Relaxed structures: R-3m RbTmS2(10-14) on F-43m InP(110)

2 cells of RbTmS2(10-14) on 3 of InP(110), with [1-210] along [1-10]; the film is strained by +4.5% and −0.7% in the plane and −0.4% along its normal. The learned potential PET-MAD placed the film on the substrate, for up to three pairs of terminations. DFT then relaxed up to 6 Å on each side of the interface, with the rest of the substrate held and the rest of the film rigid, and the same atoms of each slab alone.

The interface (33 In, 33 P, 14 Rb, 28 S and 14 Tm atoms), relaxed in r2SCAN+rVV10:
122
Lattice="4.162 0 0 0 17.658 0 0 0 56" pbc="T T F"
P 2.079 4.235 7.026
P 2.079 10.121 7.026
P 2.079 16.007 7.026
In 4.16 5.468 7.687
In 4.16 11.354 7.687
In 4.16 17.24 7.687
In 2.084 2.93 9.246
In 2.084 8.816 9.246
In 2.084 14.702 9.246
P 0.002 1.466 9.346
P 0.002 7.352 9.346
P 0.002 13.238 9.346
P 2.082 4.383 11.38
In 0.002 5.865 11.44
P 2.082 10.269 11.38
In 0.002 11.752 11.44
P 2.082 16.155 11.38
In 0.002 17.637 11.44
P 0 1.472 13.486
In 2.081 2.943 13.486
P 0 7.357 13.486
In 2.081 8.829 13.486
P 0 13.243 13.486
In 2.081 14.715 13.486
In 0 0 15.568
P 2.081 4.415 15.568
In 0 5.886 15.568
P 2.081 10.3 15.568
In 0 11.772 15.568
P 2.081 16.186 15.568
P 0 1.472 17.648
In 2.081 2.943 17.648
P 0 7.357 17.648
In 2.081 8.829 17.648
P 0 13.243 17.648
In 2.081 14.715 17.648
In 0 0 19.73
P 2.081 4.415 19.73
In 0 5.886 19.73
P 2.081 10.3 19.73
In 0 11.772 19.73
P 2.081 16.186 19.73
P 0 1.472 21.811
In 2.081 2.943 21.811
P 0 7.357 21.811
In 2.081 8.829 21.811
P 0 13.243 21.811
In 2.081 14.715 21.811
P 2.081 4.397 23.841
In 0 5.812 23.782
P 2.079 10.409 23.844
In 4.159 17.602 23.9
In 4.161 11.891 24.013
P 2.078 16.09 23.997
P 4.159 7.388 25.74
In 2.079 8.798 25.775
P 4.157 1.527 25.912
In 2.075 2.958 25.929
In 2.081 14.743 26.244
P 4.162 13.174 26.316
In 4.142 5.681 27.532
In 0.006 0.131 28.018
P 2.061 4.398 28.009
P 2.087 9.755 28.071
In 0.006 11.15 28.059
P 2.086 16.335 28.267
S 0.011 1.515 30.244
Rb 2.091 13.531 30.439
S 0.01 10.965 30.719
Tm 2.094 9.073 30.885
Tm 2.091 17.471 30.916
S 0.015 7.267 31.026
Rb 2.157 4.43 31.053
S 0.01 15.79 31.294
S 2.093 0.224 33.559
S 2.094 9.063 33.56
Rb 0.016 2.761 33.802
Tm 0.014 7.277 33.802
Rb 0.013 11.74 33.814
Tm 0.012 16.027 33.881
S 2.093 5.447 34.079
S 2.093 14.255 34.117
S 0.013 7.385 36.53
S 0.013 16.214 36.53
Rb 2.093 1.08 36.78
Tm 2.093 5.497 36.776
Rb 2.093 9.909 36.78
Tm 2.093 14.326 36.776
S 0.01 3.606 37.028
S 0.01 12.435 37.028
S 2.094 5.613 39.47
S 2.094 14.442 39.47
Tm 0.012 3.725 39.717
Rb 0.012 8.136 39.721
Tm 0.012 12.553 39.717
Rb 0.012 16.965 39.721
S 2.091 1.834 39.969
S 2.091 10.663 39.969
S 0.013 3.841 42.411
S 0.013 12.669 42.411
Tm 2.093 1.952 42.658
Rb 2.093 6.364 42.661
Tm 2.093 10.781 42.658
Rb 2.093 15.193 42.661
S 0.01 0.061 42.909
S 0.01 8.89 42.909
S 2.092 2 45.435
S 2.092 10.829 45.435
Tm 0.011 0.185 45.663
Rb 0.013 4.532 45.667
Tm 0.011 9.014 45.663
Rb 0.013 13.361 45.667
S 2.09 7.134 45.787
S 2.09 15.963 45.787
S 0.011 0.104 48.413
Tm 2.09 7.04 48.413
S 0.011 8.933 48.413
Tm 2.09 15.869 48.413
S 0.01 5.353 48.845
S 0.01 14.182 48.845
Rb 2.095 2.692 48.883
Rb 2.095 11.521 48.883

The strained slab of R-3m RbTmS2(10-14) alone (14 Rb, 28 S and 14 Tm atoms), relaxed in r2SCAN+rVV10:
56
Lattice="4.162 0 0 0 17.658 0 0 0 32" pbc="T T F"
Rb 2.096 4.66 6.897
Rb 2.096 13.489 6.899
S 0.015 1.944 6.968
S 0.015 10.774 6.969
Tm 2.096 0.292 7.412
S 0.015 7.269 7.402
Tm 2.096 9.121 7.412
S 0.015 16.098 7.403
S 2.096 0.208 9.976
S 2.096 9.037 9.977
Rb 0.015 2.851 10.098
Tm 0.015 7.195 10.11
Rb 0.015 11.679 10.1
Tm 0.015 16.024 10.11
S 2.096 5.416 10.337
S 2.096 14.245 10.337
S 0.016 7.339 12.812
S 0.016 16.168 12.812
Rb 2.097 1.034 13.062
Tm 2.096 5.451 13.058
Rb 2.097 9.863 13.062
Tm 2.096 14.28 13.058
S 0.014 3.56 13.31
S 0.014 12.389 13.31
S 2.097 5.567 15.752
S 2.097 14.396 15.752
Tm 0.015 3.679 15.999
Rb 0.016 8.09 16.002
Tm 0.015 12.508 15.999
Rb 0.016 16.919 16.002
S 2.095 1.788 16.25
S 2.095 10.617 16.25
S 0.016 3.795 18.693
S 0.016 12.623 18.693
Tm 2.096 1.906 18.939
Rb 2.097 6.318 18.943
Tm 2.096 10.735 18.939
Rb 2.097 15.147 18.943
S 0.014 0.015 19.191
S 0.014 8.844 19.191
S 2.096 1.954 21.716
S 2.096 10.783 21.716
Tm 0.014 0.139 21.945
Rb 0.016 4.486 21.949
Tm 0.014 8.968 21.945
Rb 0.016 13.315 21.949
S 2.093 7.088 22.069
S 2.093 15.917 22.069
S 0.014 0.058 24.695
Tm 2.093 6.994 24.695
S 0.014 8.887 24.695
Tm 2.093 15.823 24.695
S 0.013 5.307 25.127
S 0.013 14.136 25.127
Rb 2.098 2.646 25.164
Rb 2.098 11.476 25.164
